Relaxed surfaces of SrInLaO4 (Pnma)

Miller indices refer to the conventional cell with roughly a = 10.1 Å, b = 3.5 Å, c = 12.0 Å. A slab's termination, or an adsorbate's site, needn't be the most stable one. Unless it was free, the lattice is the bulk crystal's, which may come from another functional.

A (100) slab (8 In, 8 La, 32 O and 8 Sr atoms), relaxed in r2SCAN:
56
Lattice="3.4646 0 0 0 12.2183 0 0 0 35.4447" pbc="T T F"
O 2.598 2.697 7.998
Sr 0.866 4.394 8.052
La 0.866 1.384 9.192
O 2.598 5.942 9.173
O 0.866 11.325 9.5
In 0.866 7.218 10.054
O 0.866 3.612 10.333
O 2.598 8.377 10.469
O 2.598 1.028 10.886
La 2.598 10.827 10.929
In 2.598 4.616 11.088
O 0.866 6.052 11.812
O 0.866 10.01 12.62
Sr 0.866 1.706 12.715
O 2.598 3.661 12.955
Sr 2.598 8.169 13.083
O 2.598 0.151 14.011
La 0.866 4.757 14.274
In 0.866 10.934 14.601
O 0.866 7.144 14.666
O 0.866 2.498 15.193
O 2.598 9.724 15.259
In 2.598 1.375 15.836
O 2.598 5.079 15.959
La 2.598 7.403 16.366
O 0.866 12.118 16.56
Sr 0.866 4.299 17.723
O 0.866 8.445 17.66
Sr 2.598 10.409 17.722
O 2.598 2.336 17.785
O 2.598 6.009 18.885
La 0.866 1.294 19.078
O 0.866 11.188 19.486
In 0.866 7.484 19.608
O 0.866 3.614 20.186
O 2.598 8.607 20.251
O 2.598 1.035 20.779
In 2.598 4.825 20.843
La 2.598 10.867 21.171
O 0.866 6.26 21.433
Sr 0.866 2.06 22.362
O 0.866 9.77 22.49
Sr 2.598 7.815 22.73
O 2.598 3.901 22.825
O 2.598 12.161 23.633
In 0.866 10.726 24.357
La 0.866 4.718 24.516
O 0.866 7.137 24.559
O 0.866 2.268 24.976
O 2.598 9.722 25.112
In 2.598 1.109 25.391
O 2.598 5.216 25.945
La 2.598 7.493 26.253
O 0.866 12.051 26.272
O 0.866 8.806 27.446
Sr 2.598 10.503 27.393

A (001) slab (4 In, 4 La, 16 O and 4 Sr atoms), relaxed in r2SCAN with the first 12 atoms held:
28
Lattice="3.4646 0 0 0 9.7999 0 0 0 26.7365" pbc="T T F"
O 2.598 5.542 11.335
La 0.866 3.838 11.628
In 2.598 0.55 11.659
Sr 0.866 7.247 12.158
O 2.598 2.485 12.626
O 0.866 9.688 12.807
O 0.866 4.788 13.929
O 2.598 7.385 14.111
Sr 0.866 2.348 14.579
In 2.598 5.45 15.078
La 0.866 8.738 15.109
O 2.598 0.642 15.401
O 2.598 0.207 8.03
O 0.866 7.243 8.25
Sr 2.598 2.392 8.695
In 0.866 9.221 8.949
La 2.598 6.05 8.999
O 0.866 4.182 9.077
O 0.866 1.397 10.303
O 2.598 8.499 10.491
O 2.598 3.599 16.245
O 0.866 6.297 16.434
La 2.598 1.15 17.738
O 0.866 9.082 17.66
In 0.866 4.321 17.788
Sr 2.598 7.292 18.042
O 0.866 2.343 18.487
O 2.598 5.107 18.706

A (410) slab (24 In, 24 La, 96 O and 24 Sr atoms), relaxed in r2SCAN:
168
Lattice="12.2183 0 0 0 16.9734 0 0 0 26.5848" pbc="T T F"
O 2.396 2.594 7.857
La 7.73 4.052 7.928
O 8.487 6.19 7.927
O 3.714 11.081 7.857
La 10.597 12.539 7.928
O 9.841 14.677 7.927
Sr 4.149 6.502 8.114
Sr 1.96 14.989 8.114
La 4.607 1.795 8.179
O 5.294 4.252 8.161
La 1.502 10.282 8.179
O 0.815 12.739 8.161
O 6.912 1.688 8.279
O 11.415 10.175 8.279
O 0.036 0.162 8.435
O 6.073 8.649 8.435
O 9.967 3.464 8.604
In 1.338 4.099 8.637
O 8.361 11.951 8.604
In 4.771 12.586 8.637
In 11.068 1.769 8.674
Sr 10.599 7.679 8.654
O 2.321 8.069 8.697
In 7.259 10.256 8.674
Sr 7.729 16.166 8.654
O 3.788 16.555 8.697
O 0.021 5.72 8.893
O 6.088 14.207 8.893
O 2.672 5.163 9.834
La 7.484 6.998 9.785
O 3.437 13.649 9.834
La 10.843 15.484 9.785
O 9.695 0.665 9.861
Sr 1.927 0.801 9.936
O 8.632 9.152 9.861
Sr 4.182 9.288 9.936
O 0.173 2.928 10.042
O 5.936 11.415 10.042
O 7.319 4.478 10.216
O 11.009 12.964 10.216
In 10.877 4.657 10.303
O 5.108 6.73 10.289
In 1.393 6.906 10.316
In 7.451 13.143 10.303
O 1.001 15.217 10.289
In 4.717 15.393 10.316
O 3.986 2.195 10.516
O 2.123 10.681 10.516
La 4.987 4.334 10.58
La 1.122 12.821 10.58
Sr 7.799 2.011 10.719
O 9.806 6.439 10.707
Sr 10.528 10.498 10.719
O 8.521 14.925 10.707
O 12.102 8.481 10.843
O 6.225 16.968 10.843
O 9.926 3.484 11.821
O 8.401 11.97 11.821
Sr 1.926 3.627 11.925
O 0.187 5.654 11.898
O 2.549 7.842 11.873
Sr 4.183 12.114 11.925
O 5.922 14.14 11.898
O 3.56 16.329 11.873
La 10.828 1.253 12.018
La 7.499 9.74 12.018
O 1.003 1.131 12.264
In 4.794 1.087 12.27
O 7.185 7.368 12.321
In 10.926 7.398 12.307
In 1.315 9.574 12.27
O 5.106 9.618 12.264
In 7.401 15.884 12.307
O 11.142 15.855 12.321
La 4.853 7.184 12.623
La 1.256 15.671 12.623
O 6.249 2.851 12.677
Sr 8.008 4.937 12.661
O 3.871 5.013 12.7
O 12.078 11.337 12.677
Sr 10.32 13.424 12.661
O 2.239 13.5 12.7
O 8.592 0.686 12.84
O 9.735 9.173 12.84
O 3.626 2.143 13.745
O 2.483 10.629 13.745
O 9.98 6.302 13.885
Sr 1.898 6.378 13.924
O 0.14 8.465 13.908
O 8.348 14.789 13.885
Sr 4.211 14.865 13.924
O 5.969 16.951 13.908
La 10.962 4.131 13.962
La 7.366 12.618 13.962
In 7.424 1.742 14.315
O 11.215 1.698 14.32
O 1.076 3.948 14.264
In 4.817 3.918 14.277
O 7.113 10.184 14.32
In 10.903 10.229 14.315
In 1.292 12.405 14.277
O 5.033 12.434 14.264
La 1.39 1.576 14.567
La 4.719 10.063 14.567
O 8.658 3.474 14.712
O 6.296 5.662 14.687
Sr 8.035 7.688 14.66
O 9.669 11.96 14.712
O 12.032 14.149 14.687
Sr 10.292 16.175 14.66
O 3.817 7.832 14.764
O 2.292 16.319 14.764
O 5.993 2.835 15.742
O 0.116 11.321 15.742
Sr 4.419 0.818 15.866
O 3.697 4.877 15.878
Sr 1.69 9.305 15.866
O 2.412 13.364 15.878
La 11.096 6.981 16.005
La 7.231 15.468 16.005
O 8.232 0.634 16.069
O 10.095 9.121 16.069
In 7.502 4.41 16.268
O 11.218 4.586 16.295
In 4.768 6.659 16.282
In 10.826 12.896 16.268
O 7.11 13.072 16.295
In 1.342 15.146 16.282
O 1.21 6.838 16.369
O 4.9 15.325 16.369
O 6.282 8.388 16.543
O 12.045 16.874 16.543
Sr 10.291 2.028 16.649
Sr 8.036 10.514 16.649
O 2.523 2.164 16.724
O 3.586 10.65 16.724
La 1.375 4.318 16.8
O 8.782 6.153 16.75
La 4.734 12.805 16.8
O 9.546 14.64 16.75
O 6.13 5.596 17.692
O 12.198 14.082 17.692
In 1.15 1.06 17.911
O 8.43 3.247 17.888
Sr 4.49 3.636 17.931
In 7.447 7.216 17.948
In 4.959 9.546 17.911
O 9.897 11.734 17.888
Sr 1.619 12.123 17.931
In 10.88 15.703 17.948
O 3.857 7.851 17.98
O 2.252 16.338 17.98
O 12.182 2.667 18.15
O 6.145 11.154 18.15
O 5.306 1.141 18.306
O 0.803 9.627 18.306
La 7.611 1.034 18.406
O 11.404 7.064 18.423
La 10.716 9.52 18.406
O 6.924 15.55 18.423
Sr 10.258 4.813 18.471
Sr 8.069 13.3 18.471
O 9.823 0.235 18.727
O 2.378 5.125 18.658
La 1.621 7.264 18.656
O 8.505 8.721 18.727
O 3.732 13.612 18.658
La 4.488 15.75 18.656
